Relaxed structures from a DFT study of the aqueous cleavage of the Si-O bond of Si(OH)3-OHf(OH)3 (a cluster model of a silicate of Hf) by water (helped by H3PO4); 3 further explicit waters

They can include metastable forms and fragments. Learned potentials proposed many of the starting structures.

The reactants' complex (17 H, 1 Hf, 15 O, 1 P and 1 Si atoms, singlet), relaxed in B3LYP-D4 in a continuum of water:
35
pbc="F F F"
O 1.163 -1.654 0.548
Hf 0.808 -1.043 -1.614
O -0.494 -2.884 -1.462
O -1.172 -0.245 -0.913
O 1.674 0.685 -1.023
Si 1.854 1.964 -0.063
O 2.955 3.027 -0.66
O 0.38 2.69 0.168
O 2.431 1.628 1.427
O -1.492 2.327 -1.772
O -1.473 0.223 4.03
P -0.894 0.386 2.551
O 0.562 -0.019 2.488
O -1.825 -0.384 1.652
O -1.02 1.952 2.304
O 2.36 -2.164 -2.181
O 0.247 -0.544 -3.463
O -1.689 -3.013 0.884
H 0.934 -1.042 1.315
H -0.048 -3.733 -1.612
H -1.436 -0.282 0.049
H 2.931 3.232 -1.606
H -0.277 2.636 -0.57
H 1.832 1.047 1.958
H -1.371 0.668 -1.233
H -2.336 2.791 -1.657
H -0.919 0.614 4.726
H -1.003 -2.974 -0.594
H -1.753 -2.092 1.24
H 2.973 -2.712 -1.674
H 0.876 -2.54 0.815
H -1.229 2.491 -2.693
H -0.454 0.045 -3.77
H -2.594 -3.359 0.897
H -0.502 2.277 1.508

The products' complex (17 H, 1 Hf, 15 O, 1 P and 1 Si atoms, singlet), relaxed in B3LYP-D4 in a continuum of water:
35
pbc="F F F"
O 1.545 1.07 -0.64
Hf -0.49 1.058 -1.11
O -2.632 0.62 -1.679
O -0.005 -0.321 -2.834
O -1.081 1.895 0.65
Si 1.715 1.41 2.914
O 2.152 2.348 1.658
O 1.907 2.365 4.226
O 2.665 0.088 3.128
O 0.173 0.872 2.717
O -0.052 -1.747 2.197
P 0.373 -1.789 0.67
O 1.828 -1.151 0.619
O 0.36 -3.2 0.194
O -0.552 -0.84 -0.108
O -0.512 2.583 -2.325
O -3.002 -1.91 -1.044
O 0.045 -2.957 -2.558
H 2.188 1.232 -1.347
H -2.9 0.846 -2.584
H -0.009 -1.323 -2.742
H 1.962 1.974 0.756
H 1.787 1.981 5.108
H 2.586 -0.582 2.422
H -3.648 -2.086 -0.342
H -0.046 -0.808 2.54
H -0.265 -0.105 -3.742
H 1.848 -0.283 0.074
H 0.136 -3.144 -1.592
H -0.364 1.3 1.977
H -0.526 3.232 -3.034
H -2.935 -0.32 -1.506
H -2.145 -1.796 -0.583
H -1.298 2.834 0.732
H -0.807 -3.346 -2.81

An intermediate (17 H, 1 Hf, 15 O, 1 P and 1 Si atoms, singlet), relaxed in B3LYP-D4 in a continuum of water:
35
pbc="F F F"
O -0.073 -2 -1.275
Hf -0.92 -1.233 0.411
O -1.52 -0.364 2.398
O -2.667 -0.231 -0.545
O -0.15 0.663 0.224
Si -0.681 2.235 0.162
O -1.421 2.087 1.783
O 0.25 3.548 0.649
O -2.238 2.404 -0.517
O 2.974 -2.794 0.48
O 1.618 0.916 -2.575
P 2.672 0.156 -1.724
O 2.335 -1.389 -1.863
O 2.416 0.55 -0.211
O 4.089 0.386 -2.093
O -2.216 -2.694 0.788
O 0.757 -2.02 1.568
O 0.056 2.447 -1.494
H -0.311 -2.87 -1.628
H -1.568 0.656 2.282
H -3.564 -0.568 -0.395
H -2.151 2.693 1.968
H 0.113 3.777 1.579
H -2.208 2.653 -1.453
H -2.703 0.766 -0.582
H 1.43 0.568 0.032
H 0.915 1.599 -2.069
H -2.334 -0.668 2.826
H 1.628 -2.344 1.155
H -3.124 -2.819 1.09
H 3.015 -3.752 0.334
H 0.947 -1.68 2.456
H 2.92 -2.394 -0.415
H 1.35 -1.632 -1.675
H 0.362 3.348 -1.671

An intermediate (17 H, 1 Hf, 15 O, 1 P and 1 Si atoms, singlet), relaxed in B3LYP-D4 in a continuum of water:
35
pbc="F F F"
O 0.66 -2.237 -1.356
Hf -0.335 -1.603 0.286
O -1.311 -0.414 1.962
O -2.071 -0.904 -0.852
O 0.417 0.407 -0.129
Si -0.174 2.117 -0.338
O -0.609 2.059 1.302
O -0.65 3.77 -0.563
O -1.299 1.487 -1.441
O -3.935 -0.706 1.124
O 3.383 0.998 -1.799
P 3.771 -0.243 -0.861
O 3.205 -1.535 -1.607
O 3.022 -0.055 0.454
O 5.256 -0.37 -0.813
O -1.191 -3.218 0.924
O 1.449 -1.717 1.56
O 1.395 2.493 -0.835
H 0.587 -3.139 -1.7
H -1.098 0.557 1.855
H -2.883 -0.845 -0.285
H -1.003 2.87 1.655
H -1.564 3.988 -0.333
H -1.889 2.144 -1.837
H -1.891 0.031 -1.193
H 1.386 0.402 0.084
H 2.621 1.552 -1.465
H -2.293 -0.485 1.904
H -4.556 0.039 1.152
H -1.698 -3.919 1.344
H -4.46 -1.487 1.366
H 1.798 -2.593 1.789
H 2.216 -1.146 1.193
H 2.223 -1.733 -1.509
H 1.522 3.431 -1.041
